Relaxed structures from a DFT study of these cases:
- a 2-atom Mg cluster on Si(111), with one H on each top Si atom
- a single Mg adatom on Si(111), with one H on each top Si atom
- a 3-atom Mg cluster on Si(111), with one H on each top Si atom
- a 4-atom Mg cluster on Si(111), with one H on each top Si atom
- a 5-atom Mg cluster on Si(111), with one H on each top Si atom
- a 6-atom Mg cluster on Si(111), with one H on each top Si atom

They can include metastable forms and reference structures, such as a clean host or a free molecule. Learned potentials proposed many of the starting structures, and made any amorphous part.

A slab (H18Mg3Si54), relaxed in r2SCAN+rVV10 with the first 27 atoms held:
75
Lattice="11.531 0 0 -5.7655 9.9861 0 0 0 28.5" pbc="T T F"
H 1.922 1.11 2
H 5.766 1.11 2
H 9.609 1.11 2
H 0 4.438 2
H 3.844 4.438 2
H 7.687 4.438 2
H -1.922 7.767 2
H 1.922 7.767 2
H 5.766 7.767 2
Si 1.922 1.11 3.496
Si 5.766 1.11 3.496
Si 9.609 1.11 3.496
Si 0 4.438 3.496
Si 3.844 4.438 3.496
Si 7.687 4.438 3.496
Si -1.922 7.767 3.496
Si 1.922 7.767 3.496
Si 5.766 7.767 3.496
Si 0 0 4.28
Si 3.844 0 4.28
Si 7.687 0 4.28
Si -1.922 3.329 4.28
Si 1.922 3.329 4.28
Si 5.766 3.329 4.28
Si -3.844 6.657 4.28
Si 0 6.657 4.28
Si 3.844 6.657 4.28
Si 3.842 0 6.625
Si -1.921 3.328 6.629
Si 1.921 3.329 6.629
Si 5.766 3.33 6.625
Si -3.845 6.659 6.633
Si 0.001 6.657 6.629
Si 3.845 6.66 6.634
Si 1.924 9.985 6.626
Si 5.763 9.984 6.634
Si 0 2.218 7.416
Si 3.845 2.219 7.404
Si 7.685 2.218 7.404
Si -1.923 5.548 7.414
Si 1.923 5.549 7.416
Si 5.764 5.546 7.42
Si -3.843 8.879 7.42
Si -0.001 8.88 7.404
Si 3.841 8.878 7.431
Si -0.001 2.221 9.768
Si 3.847 2.218 9.753
Si 7.684 2.217 9.752
Si -1.92 5.547 9.766
Si 1.92 5.547 9.768
Si 5.766 5.54 9.777
Si -3.838 8.88 9.778
Si -0.001 8.88 9.752
Si 3.84 8.878 9.796
Si 1.926 1.12 10.525
Si 5.765 1.11 10.52
Si 9.603 1.123 10.531
Si -0.001 4.439 10.531
Si 3.837 4.43 10.527
Si 7.694 4.429 10.524
Si -1.912 7.766 10.525
Si 1.907 7.765 10.529
Si 5.772 7.762 10.53
H 1.943 1.132 12.026
H 5.764 1.11 12.017
H 9.581 1.145 12.03
H -0.003 4.44 12.027
H 3.834 4.409 12.026
H 7.699 4.411 12.024
H -1.893 7.771 12.025
H 1.878 7.774 12.03
H 5.816 7.734 12.054
Mg 5.766 6.006 13.917
Mg 4.171 8.65 13.865
Mg -4.273 8.713 13.91

A slab (H18Mg3Si54), relaxed in r2SCAN+rVV10 with the first 27 atoms held:
75
Lattice="11.531 0 0 -5.7655 9.9861 0 0 0 28.5" pbc="T T F"
H 1.922 1.11 2
H 5.766 1.11 2
H 9.609 1.11 2
H 0 4.438 2
H 3.844 4.438 2
H 7.687 4.438 2
H -1.922 7.767 2
H 1.922 7.767 2
H 5.766 7.767 2
Si 1.922 1.11 3.496
Si 5.766 1.11 3.496
Si 9.609 1.11 3.496
Si 0 4.438 3.496
Si 3.844 4.438 3.496
Si 7.687 4.438 3.496
Si -1.922 7.767 3.496
Si 1.922 7.767 3.496
Si 5.766 7.767 3.496
Si 0 0 4.28
Si 3.844 0 4.28
Si 7.687 0 4.28
Si -1.922 3.329 4.28
Si 1.922 3.329 4.28
Si 5.766 3.329 4.28
Si -3.844 6.657 4.28
Si 0 6.657 4.28
Si 3.844 6.657 4.28
Si 3.844 0 6.62
Si 1.922 3.33 6.621
Si 5.766 3.329 6.629
Si 9.607 3.328 6.628
Si -0.001 6.657 6.63
Si 3.841 6.664 6.636
Si 7.685 6.656 6.628
Si 1.927 9.981 6.636
Si 5.756 9.981 6.628
Si 0.003 2.216 7.395
Si 3.841 2.218 7.398
Si 7.686 2.216 7.416
Si -1.923 5.547 7.413
Si 1.921 5.545 7.413
Si 5.761 5.549 7.417
Si -3.845 8.88 7.394
Si -0.003 8.878 7.409
Si 3.842 8.876 7.457
Si 0.003 2.216 9.738
Si 3.837 2.215 9.743
Si -3.844 8.882 9.738
Si 7.681 2.22 9.767
Si -1.926 5.546 9.764
Si 1.917 5.54 9.765
Si 5.762 5.542 9.769
Si -0.01 8.876 9.758
Si 3.822 8.865 9.85
Si 1.919 1.108 10.51
Si 5.754 1.112 10.516
Si 9.614 1.13 10.527
Si -0.008 4.426 10.517
Si 3.84 4.426 10.519
Si 7.685 4.437 10.53
Si -1.935 7.767 10.517
Si 5.786 7.762 10.525
Si 1.88 7.745 10.573
H 1.916 1.106 12.007
H 5.727 1.124 12.016
H 9.659 1.198 12.028
H -0.013 4.4 12.016
H 3.839 4.392 12.019
H 7.686 4.437 12.026
H -1.956 7.779 12.015
H 5.866 7.77 12.027
H 1.516 7.562 12.069
Mg 3.556 8.657 13.291
Mg 2.067 6.075 13.847
Mg 0.586 8.77 13.861

A slab (H18Mg3Si54), relaxed in r2SCAN+rVV10 with the first 27 atoms held:
75
Lattice="11.531 0 0 -5.7655 9.9861 0 0 0 28.5" pbc="T T F"
H 1.922 1.11 2
H 5.766 1.11 2
H 9.609 1.11 2
H 0 4.438 2
H 3.844 4.438 2
H 7.687 4.438 2
H -1.922 7.767 2
H 1.922 7.767 2
H 5.766 7.767 2
Si 1.922 1.11 3.496
Si 5.766 1.11 3.496
Si 9.609 1.11 3.496
Si 0 4.438 3.496
Si 3.844 4.438 3.496
Si 7.687 4.438 3.496
Si -1.922 7.767 3.496
Si 1.922 7.767 3.496
Si 5.766 7.767 3.496
Si 0 0 4.28
Si 3.844 0 4.28
Si 7.687 0 4.28
Si -1.922 3.329 4.28
Si 1.922 3.329 4.28
Si 5.766 3.329 4.28
Si -3.844 6.657 4.28
Si 0 6.657 4.28
Si 3.844 6.657 4.28
Si 0 0.002 6.631
Si 3.844 0 6.629
Si 7.687 0 6.629
Si -1.92 3.328 6.63
Si 1.92 3.329 6.63
Si 5.765 3.329 6.625
Si -3.845 6.658 6.628
Si 0 6.658 6.629
Si 3.844 6.658 6.628
Si 0 2.22 7.424
Si 3.844 2.22 7.41
Si 7.686 2.22 7.408
Si -1.923 5.549 7.411
Si 1.923 5.549 7.412
Si 5.765 5.546 7.41
Si -3.844 8.877 7.412
Si 0 8.877 7.415
Si 3.844 8.877 7.415
Si 0 2.22 9.782
Si 3.845 2.22 9.759
Si 7.684 2.221 9.757
Si 5.765 5.544 9.76
Si -1.925 5.55 9.761
Si 1.924 5.551 9.762
Si -3.843 8.876 9.763
Si 0 8.877 9.767
Si 3.844 8.878 9.767
Si 1.929 1.108 10.526
Si 5.765 1.111 10.522
Si 9.6 1.112 10.525
Si -0.001 4.448 10.519
Si 3.843 4.438 10.524
Si 7.687 4.438 10.522
Si -1.923 7.767 10.525
Si 1.923 7.768 10.527
Si 5.767 7.762 10.515
H 1.95 1.107 12.024
H 5.766 1.116 12.018
H 9.578 1.113 12.023
H 3.844 4.438 12.02
H 7.686 4.436 12.018
H 0 4.453 12.021
H -1.926 7.765 12.021
H 1.924 7.765 12.024
H 5.766 7.765 12.018
Mg 0.158 2.49 14.356
Mg 5.33 9.342 14.507
Mg -0.063 1.049 17.274

A slab (H18Mg3Si54), relaxed in PBEsol with the first 27 atoms held:
75
Lattice="11.531 0 0 -5.7655 9.9861 0 0 0 28.5" pbc="T T F"
H 1.922 1.11 2
H 5.766 1.11 2
H 9.609 1.11 2
H 0 4.438 2
H 3.844 4.438 2
H 7.687 4.438 2
H -1.922 7.767 2
H 1.922 7.767 2
H 5.766 7.767 2
Si 1.922 1.11 3.496
Si 5.766 1.11 3.496
Si 9.609 1.11 3.496
Si 0 4.438 3.496
Si 3.844 4.438 3.496
Si 7.687 4.438 3.496
Si -1.922 7.767 3.496
Si 1.922 7.767 3.496
Si 5.766 7.767 3.496
Si 0 0 4.28
Si 3.844 0 4.28
Si 7.687 0 4.28
Si -1.922 3.329 4.28
Si 1.922 3.329 4.28
Si 5.766 3.329 4.28
Si -3.844 6.657 4.28
Si 0 6.657 4.28
Si 3.844 6.657 4.28
Si 3.846 0.002 6.619
Si 7.688 0 6.622
Si 11.53 -0.001 6.629
Si -1.921 3.329 6.627
Si 1.921 3.329 6.627
Si 5.766 3.326 6.619
Si -3.843 6.657 6.627
Si 0 6.656 6.627
Si 3.844 6.659 6.629
Si 0 2.218 7.411
Si 3.845 2.219 7.4
Si 7.686 2.218 7.399
Si -1.922 5.548 7.412
Si 1.923 5.548 7.412
Si 5.766 5.542 7.401
Si -3.839 8.88 7.402
Si 0 8.878 7.399
Si 3.84 8.878 7.414
Si 3.848 2.217 9.745
Si 7.682 2.218 9.744
Si -0.002 8.882 9.744
Si 0.001 2.221 9.761
Si -1.921 5.547 9.761
Si 1.921 5.546 9.761
Si 5.766 5.535 9.75
Si -3.832 8.883 9.752
Si 3.836 8.881 9.773
Si 1.927 1.116 10.512
Si 5.766 1.109 10.51
Si 9.604 1.121 10.515
Si 0 4.439 10.523
Si 3.842 4.431 10.513
Si 7.69 4.431 10.513
Si -1.914 7.768 10.513
Si 1.909 7.766 10.515
Si 5.773 7.763 10.473
H 1.944 1.096 12.028
H 5.767 1.108 12.018
H 9.583 1.116 12.031
H 0 4.438 12.03
H 3.869 4.428 12.029
H 7.664 4.427 12.029
H 5.827 7.726 12.013
H -1.924 7.793 12.029
H 1.902 7.787 12.031
Mg 4.195 8.675 13.438
Mg 5.726 6.005 13.574
Mg -4.257 8.683 13.568

A slab (H18Mg3Si54), relaxed in rev-vdW-DF2 with the first 27 atoms held:
75
Lattice="11.531 0 0 -5.7655 9.9861 0 0 0 28.5" pbc="T T F"
H 1.922 1.11 2
H 5.766 1.11 2
H 9.609 1.11 2
H 0 4.438 2
H 3.844 4.438 2
H 7.687 4.438 2
H -1.922 7.767 2
H 1.922 7.767 2
H 5.766 7.767 2
Si 1.922 1.11 3.496
Si 5.766 1.11 3.496
Si 9.609 1.11 3.496
Si 0 4.438 3.496
Si 3.844 4.438 3.496
Si 7.687 4.438 3.496
Si -1.922 7.767 3.496
Si 1.922 7.767 3.496
Si 5.766 7.767 3.496
Si 0 0 4.28
Si 3.844 0 4.28
Si 7.687 0 4.28
Si -1.922 3.329 4.28
Si 1.922 3.329 4.28
Si 5.766 3.329 4.28
Si -3.844 6.657 4.28
Si 0 6.657 4.28
Si 3.844 6.657 4.28
Si 3.843 -0.001 6.633
Si 7.688 -0.001 6.633
Si -1.922 3.329 6.636
Si 1.922 3.329 6.636
Si 5.766 3.329 6.633
Si -3.845 6.658 6.639
Si 0 6.657 6.636
Si 3.845 6.658 6.639
Si 5.765 9.985 6.639
Si 0 2.219 7.43
Si 3.845 2.218 7.424
Si 7.686 2.218 7.424
Si -1.922 5.548 7.43
Si 1.923 5.548 7.43
Si 5.765 5.546 7.434
Si -3.842 8.878 7.434
Si 0 8.879 7.424
Si 3.841 8.878 7.434
Si 0 2.22 9.787
Si 3.846 2.218 9.781
Si 7.684 2.218 9.78
Si -1.92 5.547 9.788
Si 1.921 5.547 9.787
Si 5.765 5.543 9.796
Si -3.84 8.88 9.795
Si 0 8.88 9.78
Si 3.84 8.879 9.795
Si 1.924 1.117 10.555
Si 5.766 1.109 10.555
Si 9.606 1.117 10.554
Si 0 4.438 10.559
Si 3.839 4.433 10.555
Si 7.692 4.432 10.554
Si -1.915 7.766 10.554
Si 1.914 7.766 10.554
Si 5.765 7.767 10.55
H 1.932 1.116 12.065
H 5.765 1.109 12.062
H 9.597 1.115 12.064
H 0.001 4.438 12.066
H 3.843 4.426 12.065
H 7.689 4.425 12.065
H -1.91 7.772 12.065
H 1.912 7.774 12.064
H 5.766 7.767 12.073
Mg 5.778 5.878 14.086
Mg -4.132 8.709 14.089
Mg 4.137 8.698 14.096

A slab (H18Mg3Si54), relaxed in PBEsol with the first 27 atoms held:
75
Lattice="11.531 0 0 -5.7655 9.9861 0 0 0 28.5" pbc="T T F"
H 1.922 1.11 2
H 5.766 1.11 2
H 9.609 1.11 2
H 0 4.438 2
H 3.844 4.438 2
H 7.687 4.438 2
H -1.922 7.767 2
H 1.922 7.767 2
H 5.766 7.767 2
Si 1.922 1.11 3.496
Si 5.766 1.11 3.496
Si 9.609 1.11 3.496
Si 0 4.438 3.496
Si 3.844 4.438 3.496
Si 7.687 4.438 3.496
Si -1.922 7.767 3.496
Si 1.922 7.767 3.496
Si 5.766 7.767 3.496
Si 0 0 4.28
Si 3.844 0 4.28
Si 7.687 0 4.28
Si -1.922 3.329 4.28
Si 1.922 3.329 4.28
Si 5.766 3.329 4.28
Si -3.844 6.657 4.28
Si 0 6.657 4.28
Si 3.844 6.657 4.28
Si 0.004 0.001 6.626
Si 7.691 0.003 6.619
Si -1.918 3.331 6.626
Si 1.912 3.326 6.635
Si 5.761 3.333 6.612
Si -3.837 6.66 6.632
Si 0.001 6.664 6.634
Si 3.845 6.653 6.612
Si -1.916 9.984 6.633
Si -0.008 2.212 7.437
Si 3.845 2.223 7.4
Si 7.681 2.228 7.373
Si -1.916 5.546 7.426
Si 5.765 5.548 7.389
Si 1.926 5.551 7.405
Si -3.841 8.88 7.424
Si 0.012 8.884 7.428
Si 3.848 8.868 7.374
Si 3.871 2.232 9.749
Si 7.757 2.192 9.705
Si 5.766 5.553 9.735
Si 3.86 8.954 9.708
Si -0.052 2.195 9.801
Si -1.911 5.551 9.786
Si 1.941 5.566 9.756
Si -3.837 8.876 9.783
Si 0.023 8.893 9.787
Si 1.937 1.129 10.494
Si 5.813 1.146 10.497
Si 0.026 4.441 10.52
Si 3.855 4.447 10.506
Si 7.682 4.417 10.475
Si -1.904 7.776 10.538
Si 1.978 7.797 10.492
Si 5.744 7.774 10.488
Si 9.587 1.101 10.729
H 1.981 1.159 12.024
H 5.867 1.205 12.016
H 3.864 4.448 12.015
H 7.653 4.375 12.006
H 0.075 4.466 12.038
H 5.705 7.749 12.01
H -1.911 7.774 12.046
H 2.077 7.839 12.019
Mg 8.537 2.244 13.014
Mg 3.946 9.544 13.026
Mg -0.081 1.934 13.088
H 8.315 0.553 13.828

A slab (H18Mg3Si54), relaxed in rev-vdW-DF2 with the first 27 atoms held:
75
Lattice="11.531 0 0 -5.7655 9.9861 0 0 0 28.5" pbc="T T F"
H 1.922 1.11 2
H 5.766 1.11 2
H 9.609 1.11 2
H 0 4.438 2
H 3.844 4.438 2
H 7.687 4.438 2
H -1.922 7.767 2
H 1.922 7.767 2
H 5.766 7.767 2
Si 1.922 1.11 3.496
Si 5.766 1.11 3.496
Si 9.609 1.11 3.496
Si 0 4.438 3.496
Si 3.844 4.438 3.496
Si 7.687 4.438 3.496
Si -1.922 7.767 3.496
Si 1.922 7.767 3.496
Si 5.766 7.767 3.496
Si 0 0 4.28
Si 3.844 0 4.28
Si 7.687 0 4.28
Si -1.922 3.329 4.28
Si 1.922 3.329 4.28
Si 5.766 3.329 4.28
Si -3.844 6.657 4.28
Si 0 6.657 4.28
Si 3.844 6.657 4.28
Si 0 0.001 6.638
Si 3.845 0 6.636
Si 7.687 0 6.637
Si -1.921 3.329 6.637
Si 1.921 3.329 6.637
Si 5.766 3.328 6.633
Si -3.844 6.658 6.635
Si 0 6.658 6.637
Si 3.845 6.658 6.635
Si 0.001 2.22 7.436
Si 3.845 2.22 7.428
Si 7.687 2.22 7.426
Si -1.923 5.549 7.428
Si 1.924 5.549 7.428
Si 5.766 5.546 7.427
Si -3.843 8.877 7.428
Si 0.001 8.877 7.432
Si 3.844 8.877 7.43
Si 0.001 2.22 9.796
Si 3.846 2.22 9.785
Si 7.685 2.221 9.783
Si 5.766 5.543 9.784
Si -1.924 5.55 9.785
Si 1.926 5.551 9.785
Si -3.842 8.876 9.784
Si 0.002 8.876 9.792
Si 3.846 8.877 9.787
Si 0.001 4.447 10.549
Si 5.769 7.762 10.544
Si 1.928 1.108 10.554
Si 5.767 1.111 10.556
Si 9.604 1.111 10.553
Si 3.845 4.438 10.556
Si 7.689 4.438 10.556
Si -1.922 7.767 10.557
Si 1.925 7.767 10.559
H 1.934 1.112 12.064
H 5.768 1.115 12.064
H 9.599 1.11 12.063
H 0.003 4.439 12.06
H 3.846 4.439 12.064
H 7.687 4.438 12.063
H -1.927 7.765 12.065
H 1.928 7.763 12.067
H 5.764 7.778 12.058
Mg 0.151 2.388 14.309
Mg 5.118 9.205 14.514
Mg -0.105 0.971 17.332

A slab (H18Mg4Si54), relaxed in r2SCAN+rVV10 with the first 27 atoms held:
76
Lattice="11.531 0 0 -5.7655 9.9861 0 0 0 28.5" pbc="T T F"
H 1.922 1.11 2
H 5.766 1.11 2
H 9.609 1.11 2
H 0 4.438 2
H 3.844 4.438 2
H 7.687 4.438 2
H -1.922 7.767 2
H 1.922 7.767 2
H 5.766 7.767 2
Si 1.922 1.11 3.496
Si 5.766 1.11 3.496
Si 9.609 1.11 3.496
Si 0 4.438 3.496
Si 3.844 4.438 3.496
Si 7.687 4.438 3.496
Si -1.922 7.767 3.496
Si 1.922 7.767 3.496
Si 5.766 7.767 3.496
Si 0 0 4.28
Si 3.844 0 4.28
Si 7.687 0 4.28
Si -1.922 3.329 4.28
Si 1.922 3.329 4.28
Si 5.766 3.329 4.28
Si -3.844 6.657 4.28
Si 0 6.657 4.28
Si 3.844 6.657 4.28
Si 3.84 0.001 6.633
Si -1.923 3.332 6.631
Si 1.92 3.328 6.631
Si 5.765 3.327 6.632
Si -3.844 6.658 6.638
Si -0.007 6.658 6.636
Si 3.841 6.657 6.632
Si 1.923 9.985 6.628
Si 5.765 9.984 6.63
Si -0.007 2.218 7.416
Si 3.84 2.22 7.427
Si 7.688 2.217 7.417
Si -1.928 5.548 7.442
Si 1.916 5.549 7.421
Si 5.761 5.548 7.424
Si -3.848 8.879 7.435
Si -0.002 8.882 7.42
Si 3.842 8.879 7.423
Si -0.015 2.218 9.766
Si 3.833 2.224 9.782
Si 7.678 2.221 9.768
Si -1.936 5.547 9.81
Si 1.91 5.541 9.772
Si 5.753 5.549 9.777
Si -3.859 8.883 9.798
Si -0.009 8.885 9.776
Si 3.835 8.878 9.777
Si 1.905 1.125 10.547
Si 5.757 1.121 10.545
Si 9.595 1.114 10.543
Si -0.007 4.431 10.549
Si -1.927 7.779 10.549
Si 1.909 7.764 10.524
Si 3.83 4.443 10.551
Si 7.66 4.431 10.557
Si 5.748 7.763 10.555
H 1.889 1.136 12.049
H 5.765 1.117 12.046
H 9.597 1.115 12.042
H 0.009 4.409 12.048
H 3.824 4.448 12.047
H 1.911 7.777 12.034
H 7.629 4.404 12.054
H -1.894 7.825 12.076
H 5.726 7.761 12.053
Mg -1.821 6.121 13.885
Mg -0.073 8.679 13.924
Mg -3.196 8.882 13.977
Mg 3.114 8.929 14.27

A slab (H18Mg4Si54), relaxed in r2SCAN+rVV10 with the first 27 atoms held:
76
Lattice="11.531 0 0 -5.7655 9.9861 0 0 0 28.5" pbc="T T F"
H 1.922 1.11 2
H 5.766 1.11 2
H 9.609 1.11 2
H 0 4.438 2
H 3.844 4.438 2
H 7.687 4.438 2
H -1.922 7.767 2
H 1.922 7.767 2
H 5.766 7.767 2
Si 1.922 1.11 3.496
Si 5.766 1.11 3.496
Si 9.609 1.11 3.496
Si 0 4.438 3.496
Si 3.844 4.438 3.496
Si 7.687 4.438 3.496
Si -1.922 7.767 3.496
Si 1.922 7.767 3.496
Si 5.766 7.767 3.496
Si 0 0 4.28
Si 3.844 0 4.28
Si 7.687 0 4.28
Si -1.922 3.329 4.28
Si 1.922 3.329 4.28
Si 5.766 3.329 4.28
Si -3.844 6.657 4.28
Si 0 6.657 4.28
Si 3.844 6.657 4.28
Si 3.844 0.003 6.629
Si 7.686 0.002 6.638
Si 1.921 3.332 6.628
Si 5.766 3.331 6.635
Si 9.608 3.328 6.635
Si -0.003 6.661 6.637
Si 3.841 6.662 6.637
Si 7.687 6.656 6.631
Si 5.763 9.984 6.628
Si 0.001 2.217 7.415
Si 3.838 2.223 7.418
Si 7.684 2.222 7.436
Si -1.926 5.55 7.43
Si 1.917 5.55 7.427
Si 5.762 5.552 7.429
Si -3.846 8.878 7.413
Si -0.006 8.883 7.434
Si 3.841 8.882 7.436
Si -0.003 2.221 9.767
Si 3.829 2.227 9.769
Si 7.678 2.227 9.796
Si -1.934 5.555 9.788
Si 1.911 5.556 9.786
Si 5.758 5.56 9.785
Si -3.851 8.886 9.762
Si -0.016 8.893 9.793
Si 3.839 8.894 9.798
Si 1.912 1.114 10.544
Si -0.014 4.436 10.541
Si 3.834 4.445 10.54
Si -1.941 7.778 10.549
Si 1.909 7.781 10.538
Si 5.764 7.784 10.55
Si 5.744 1.13 10.556
Si 9.606 1.133 10.566
Si 7.674 4.449 10.559
H 1.913 1.114 12.043
H -0.008 4.415 12.046
H 3.83 4.439 12.044
H -1.964 7.791 12.048
H 5.788 7.795 12.048
H 5.716 1.145 12.055
H 9.632 1.159 12.064
H 7.672 4.455 12.057
H 1.902 7.746 12.059
Mg 0.34 6.605 14.006
Mg 3.415 6.708 14.032
Mg 1.759 9.429 14.038
Mg 2.016 3.67 14.379

A slab (H18Mg4Si54), relaxed in r2SCAN+rVV10 with the first 27 atoms held:
76
Lattice="11.531 0 0 -5.7655 9.9861 0 0 0 28.5" pbc="T T F"
H 1.922 1.11 2
H 5.766 1.11 2
H 9.609 1.11 2
H 0 4.438 2
H 3.844 4.438 2
H 7.687 4.438 2
H -1.922 7.767 2
H 1.922 7.767 2
H 5.766 7.767 2
Si 1.922 1.11 3.496
Si 5.766 1.11 3.496
Si 9.609 1.11 3.496
Si 0 4.438 3.496
Si 3.844 4.438 3.496
Si 7.687 4.438 3.496
Si -1.922 7.767 3.496
Si 1.922 7.767 3.496
Si 5.766 7.767 3.496
Si 0 0 4.28
Si 3.844 0 4.28
Si 7.687 0 4.28
Si -1.922 3.329 4.28
Si 1.922 3.329 4.28
Si 5.766 3.329 4.28
Si -3.844 6.657 4.28
Si 0 6.657 4.28
Si 3.844 6.657 4.28
Si 3.842 -0.001 6.63
Si -1.923 3.329 6.626
Si 1.923 3.327 6.627
Si 5.765 3.328 6.628
Si -3.842 6.657 6.633
Si -0.002 6.657 6.632
Si 3.844 6.657 6.629
Si -5.765 9.983 6.625
Si 1.922 9.985 6.625
Si -0.001 2.216 7.401
Si 3.845 2.217 7.416
Si 7.688 2.216 7.404
Si -1.922 5.545 7.425
Si 1.922 5.546 7.41
Si 5.766 5.547 7.415
Si -3.845 8.877 7.42
Si 0.001 8.879 7.41
Si 3.844 8.878 7.41
Si -0.002 2.213 9.746
Si 3.845 2.216 9.768
Si 7.687 2.216 9.75
Si -1.923 5.539 9.786
Si 1.922 5.535 9.759
Si 5.763 5.545 9.767
Si -3.85 8.875 9.778
Si 0 8.875 9.764
Si 3.844 8.874 9.762
Si 1.917 1.115 10.521
Si 5.771 1.11 10.522
Si 9.608 1.111 10.51
Si 0.005 4.423 10.523
Si 3.845 4.434 10.529
Si 7.678 4.426 10.528
Si -1.921 7.767 10.523
Si 1.922 7.755 10.505
Si 5.758 7.761 10.535
H 1.9 1.124 12.023
H 5.787 1.104 12.024
H 9.609 1.113 12.013
H 0.018 4.398 12.023
H 3.84 4.437 12.026
H 7.666 4.399 12.027
H -1.9 7.793 12.047
H 1.923 7.763 12.014
H 5.741 7.764 12.034
Mg -1.841 6.077 13.877
Mg -0.094 8.637 13.896
Mg -3.219 8.842 13.935
Mg 3.099 9.091 14.151

A slab (H18Mg4Si54), relaxed in r2SCAN+rVV10 with the first 27 atoms held:
76
Lattice="11.531 0 0 -5.7655 9.9861 0 0 0 28.5" pbc="T T F"
H 1.922 1.11 2
H 5.766 1.11 2
H 9.609 1.11 2
H 0 4.438 2
H 3.844 4.438 2
H 7.687 4.438 2
H -1.922 7.767 2
H 1.922 7.767 2
H 5.766 7.767 2
Si 1.922 1.11 3.496
Si 5.766 1.11 3.496
Si 9.609 1.11 3.496
Si 0 4.438 3.496
Si 3.844 4.438 3.496
Si 7.687 4.438 3.496
Si -1.922 7.767 3.496
Si 1.922 7.767 3.496
Si 5.766 7.767 3.496
Si 0 0 4.28
Si 3.844 0 4.28
Si 7.687 0 4.28
Si -1.922 3.329 4.28
Si 1.922 3.329 4.28
Si 5.766 3.329 4.28
Si -3.844 6.657 4.28
Si 0 6.657 4.28
Si 3.844 6.657 4.28
Si -1.924 3.331 6.625
Si 1.923 3.327 6.627
Si 5.765 3.329 6.629
Si -3.842 6.658 6.634
Si -0.003 6.656 6.632
Si 3.845 6.656 6.629
Si -5.764 9.983 6.625
Si -1.924 9.984 6.631
Si 1.922 9.984 6.623
Si -0.002 2.217 7.398
Si 3.844 2.217 7.417
Si 7.687 2.216 7.403
Si -1.923 5.545 7.427
Si 1.921 5.546 7.411
Si 5.766 5.548 7.419
Si -3.846 8.877 7.426
Si 0.001 8.878 7.411
Si 3.844 8.878 7.407
Si -0.003 2.218 9.742
Si 7.684 2.215 9.748
Si 3.843 2.218 9.769
Si -1.926 5.54 9.788
Si 1.921 5.536 9.761
Si 5.763 5.546 9.772
Si -3.852 8.876 9.788
Si -0.001 8.874 9.766
Si 3.842 8.874 9.757
Si 1.912 1.119 10.522
Si 5.768 1.109 10.525
Si 9.608 1.112 10.502
Si 0.002 4.426 10.527
Si 3.842 4.436 10.533
Si 7.677 4.424 10.53
Si -1.921 7.767 10.531
Si 1.922 7.756 10.51
Si 5.753 7.763 10.539
H 1.885 1.138 12.023
H 5.783 1.109 12.026
H 9.605 1.103 12.01
H 0.012 4.397 12.026
H 3.835 4.437 12.029
H 7.67 4.383 12.029
H 1.932 7.764 12.016
H 5.723 7.774 12.038
H -1.849 7.815 12.055
Mg -1.897 6.103 13.914
Mg -0.142 8.66 13.867
Mg -3.217 8.9 13.865
Mg 2.95 9.39 14.125

A slab (H18Mg4Si54), relaxed in r2SCAN+rVV10 with the first 27 atoms held:
76
Lattice="11.531 0 0 -5.7655 9.9861 0 0 0 28.5" pbc="T T F"
H 1.922 1.11 2
H 5.766 1.11 2
H 9.609 1.11 2
H 0 4.438 2
H 3.844 4.438 2
H 7.687 4.438 2
H -1.922 7.767 2
H 1.922 7.767 2
H 5.766 7.767 2
Si 1.922 1.11 3.496
Si 5.766 1.11 3.496
Si 9.609 1.11 3.496
Si 0 4.438 3.496
Si 3.844 4.438 3.496
Si 7.687 4.438 3.496
Si -1.922 7.767 3.496
Si 1.922 7.767 3.496
Si 5.766 7.767 3.496
Si 0 0 4.28
Si 3.844 0 4.28
Si 7.687 0 4.28
Si -1.922 3.329 4.28
Si 1.922 3.329 4.28
Si 5.766 3.329 4.28
Si -3.844 6.657 4.28
Si 0 6.657 4.28
Si 3.844 6.657 4.28
Si 0 0 6.628
Si 3.844 0 6.629
Si 7.687 0 6.629
Si -1.921 3.329 6.63
Si 1.921 3.328 6.629
Si 5.766 3.329 6.629
Si -3.844 6.657 6.627
Si 0 6.658 6.628
Si 3.846 6.658 6.624
Si 0 2.218 7.418
Si 3.844 2.219 7.415
Si 7.688 2.219 7.414
Si -1.923 5.549 7.413
Si 1.925 5.549 7.407
Si 5.765 5.548 7.413
Si -3.844 8.876 7.413
Si 0 8.876 7.416
Si 3.844 8.875 7.411
Si -0.002 2.22 9.771
Si 3.846 2.221 9.766
Si 7.688 2.217 9.766
Si -1.921 5.549 9.762
Si 5.763 5.549 9.765
Si 1.926 5.55 9.753
Si -3.843 8.873 9.765
Si 0 8.876 9.768
Si 3.844 8.874 9.76
Si 1.924 1.108 10.52
Si 5.766 1.109 10.528
Si 9.608 1.104 10.526
Si 0.006 4.446 10.512
Si 3.841 4.44 10.527
Si 7.687 4.439 10.518
Si -1.921 7.766 10.529
Si 1.923 7.765 10.524
Si 5.765 7.767 10.526
H 1.92 1.11 12.024
H 5.767 1.112 12.025
H 9.603 1.092 12.023
H 3.837 4.442 12.023
H 7.693 4.435 12.022
H 0.018 4.464 12.011
H -1.923 7.764 12.026
H 1.925 7.76 12.021
H 5.763 7.769 12.022
Mg 0.51 2.315 14.461
Mg 9.33 3.68 14.465
Mg 0.303 5.279 15.085
Mg -0.722 3.235 17.122
